Relaxed structures: Ag2AlTe3

Films of Ag2AlTe3 with (010) faces were cut to different thicknesses. Each has the bulk's composition, and bare surfaces. Indices refer to the conventional cell of the ordered crystal (Cc). On the cubic axes of the simpler crystal in which Al and Ag aren't told apart, (010) is of the type {110}. The in-plane lattice was held at the bulk's, and all atoms relaxed.

The (010) surface of Ag2AlTe3 (Cc), 6.6 Å film, relaxed in r2SCAN:
12
Lattice="7.5501 0.0367 0 -2.5125 7.2766 0 0 0 17.5704" pbc="T T F"
Te 2.49 0.988 6.245
Te 4.968 4.46 6.268
Al 2.803 3.38 7.131
Ag -2.147 6.905 7.489
Te 1.075 4.655 8.545
Ag 3.353 0.266 8.755
Ag 5.872 3.923 8.816
Te 6.106 1.035 9.025
Ag 2.885 3.285 10.081
Al -2.229 6.999 10.439
Te 2.449 0.803 11.302
Te 5.008 4.645 11.325

The (010) surface of Ag2AlTe3 (Cc), 6.6 Å film, relaxed in PBEsol:
12
Lattice="7.5008 0.0207 0 -2.5112 7.194 0 0 0 17.5704" pbc="T T F"
Te 2.479 0.958 6.264
Te 4.926 4.41 6.289
Al 2.789 3.325 7.245
Ag -2.091 6.808 7.532
Te 1.023 4.61 8.637
Ag 3.293 0.269 8.761
Ag 5.787 3.876 8.809
Te 6.029 1.023 8.933
Ag 2.915 3.222 10.038
Al -2.217 6.911 10.326
Te 2.431 0.803 11.281
Te 4.974 4.565 11.306

The (010) surface of Ag2AlTe3 (Cc), 13.3 Å film, relaxed in r2SCAN:
24
Lattice="7.5501 0.0367 0 -2.5125 7.2766 0 0 0 24.2097" pbc="T T F"
Te 2.593 1.031 6.154
Te 4.933 4.512 6.229
Al 2.853 3.357 7.147
Ag -1.99 6.936 7.292
Ag 3.611 0.071 8.519
Ag 6.085 3.674 8.559
Te 1.171 4.551 8.703
Te 6.25 0.907 8.91
Te 2.372 0.835 10.999
Ag 2.419 3.659 10.976
Te 4.991 4.607 10.961
Al 4.896 7.242 11.053
Te 6.147 0.854 13.211
Ag 6.194 3.677 13.234
Te 1.216 4.589 13.248
Al 1.121 7.224 13.156
Te 2.475 0.889 15.3
Te 4.946 4.569 15.507
Ag 7.386 0.09 15.691
Ag 2.31 3.656 15.651
Ag 1.785 6.954 16.918
Al -0.922 3.338 17.063
Te 1.158 4.494 17.981
Te 6.368 1.05 18.056

The (010) surface of Ag2AlTe3 (Cc), 13.3 Å film, relaxed in PBEsol:
24
Lattice="7.5008 0.0207 0 -2.5112 7.194 0 0 0 24.2097" pbc="T T F"
Te 2.571 1.013 6.245
Te 4.882 4.475 6.328
Al 2.861 3.291 7.354
Ag -1.895 6.81 7.481
Ag 3.556 0.082 8.589
Ag 6.011 3.613 8.613
Te 1.096 4.524 8.8
Te 6.18 0.881 8.906
Te 2.355 0.845 11
Ag 2.421 3.608 10.962
Te 4.965 4.511 10.997
Al 4.835 7.147 11.046
Te 6.106 0.855 13.209
Ag 6.171 3.618 13.248
Te 1.214 4.501 13.212
Al 1.085 7.137 13.163
Te 2.429 0.871 15.304
Te 4.847 4.534 15.41
Ag 7.307 0.092 15.621
Ag 2.26 3.603 15.597
Ag 1.855 6.82 16.729
Al -0.889 3.281 16.856
Te 1.132 4.464 17.882
Te 6.321 1.024 17.964

The (010) surface of Ag2AlTe3 (Cc), 19.9 Å film, relaxed in r2SCAN:
36
Lattice="7.5501 0.0367 0 -2.5125 7.2766 0 0 0 30.849" pbc="T T F"
Te 4.789 4.166 6.006
Te 2.269 0.796 6.382
Al 2.706 3.2 7.112
Ag 5.13 6.55 7.277
Ag 6.012 3.793 8.441
Ag 3.76 0.116 8.573
Te 1.129 4.561 8.622
Te 6.351 1.014 8.903
Ag 2.479 3.72 10.845
Te 5.052 4.686 10.917
Te 2.507 0.898 11.025
Al 5.022 7.301 11.009
Te 6.289 0.975 13.148
Ag -1.2 3.765 13.158
Te 1.384 4.658 13.198
Al 1.299 7.266 13.153
Te 2.684 0.928 15.322
Ag 0.098 0.026 15.398
Ag 2.617 3.683 15.451
Te 5.203 4.585 15.527
Ag 3.831 0.145 17.691
Te 6.415 1.038 17.651
Al -1.219 3.609 17.696
Te 1.258 4.595 17.701
Al 2.503 3.644 19.84
Te 5.026 4.555 19.824
Te 2.533 1.029 19.932
Ag 7.51 0.1 20.004
Te 1.319 4.634 21.946
Te 6.161 0.941 22.227
Ag -1.272 3.735 22.276
Ag 3.493 0.136 22.408
Ag 2.611 2.894 23.572
Al -2.325 6.82 23.737
Te 4.788 4.452 24.467
Te 2.27 0.509 24.843

The (010) surface of Ag2AlTe3 (Cc), 19.9 Å film, relaxed in PBEsol:
36
Lattice="7.5008 0.0207 0 -2.5112 7.194 0 0 0 30.849" pbc="T T F"
Te 4.811 4.306 6.22
Te 2.422 0.916 6.381
Al 2.8 3.239 7.373
Ag -1.98 6.539 7.564
Ag 5.983 3.662 8.566
Ag 3.622 0.1 8.654
Te 1.077 4.529 8.804
Te 6.234 0.924 8.895
Ag 2.445 3.623 10.937
Te 4.98 4.561 10.982
Al 4.897 7.184 11.03
Te 2.429 0.87 11.07
Te 6.186 0.928 13.192
Ag -1.249 3.669 13.192
Te 1.306 4.527 13.239
Al 1.202 7.135 13.198
Te 2.572 0.879 15.362
Ag -2.487 7.177 15.38
Ag 2.519 3.59 15.469
Te 5.067 4.486 15.487
Te 6.312 0.941 17.61
Ag 3.757 0.082 17.657
Al 6.208 3.549 17.651
Te 1.18 4.515 17.657
Al 2.402 3.576 19.819
Te 4.924 4.477 19.779
Ag 7.451 0.037 19.912
Te 2.485 0.953 19.867
Te 6.083 0.942 22.045
Te 1.228 4.511 21.954
Ag 6.117 3.707 22.195
Ag 3.488 0.055 22.283
Ag 3.026 2.952 23.285
Al -2.206 6.825 23.476
Te 4.917 4.524 24.468
Te 2.316 0.698 24.629
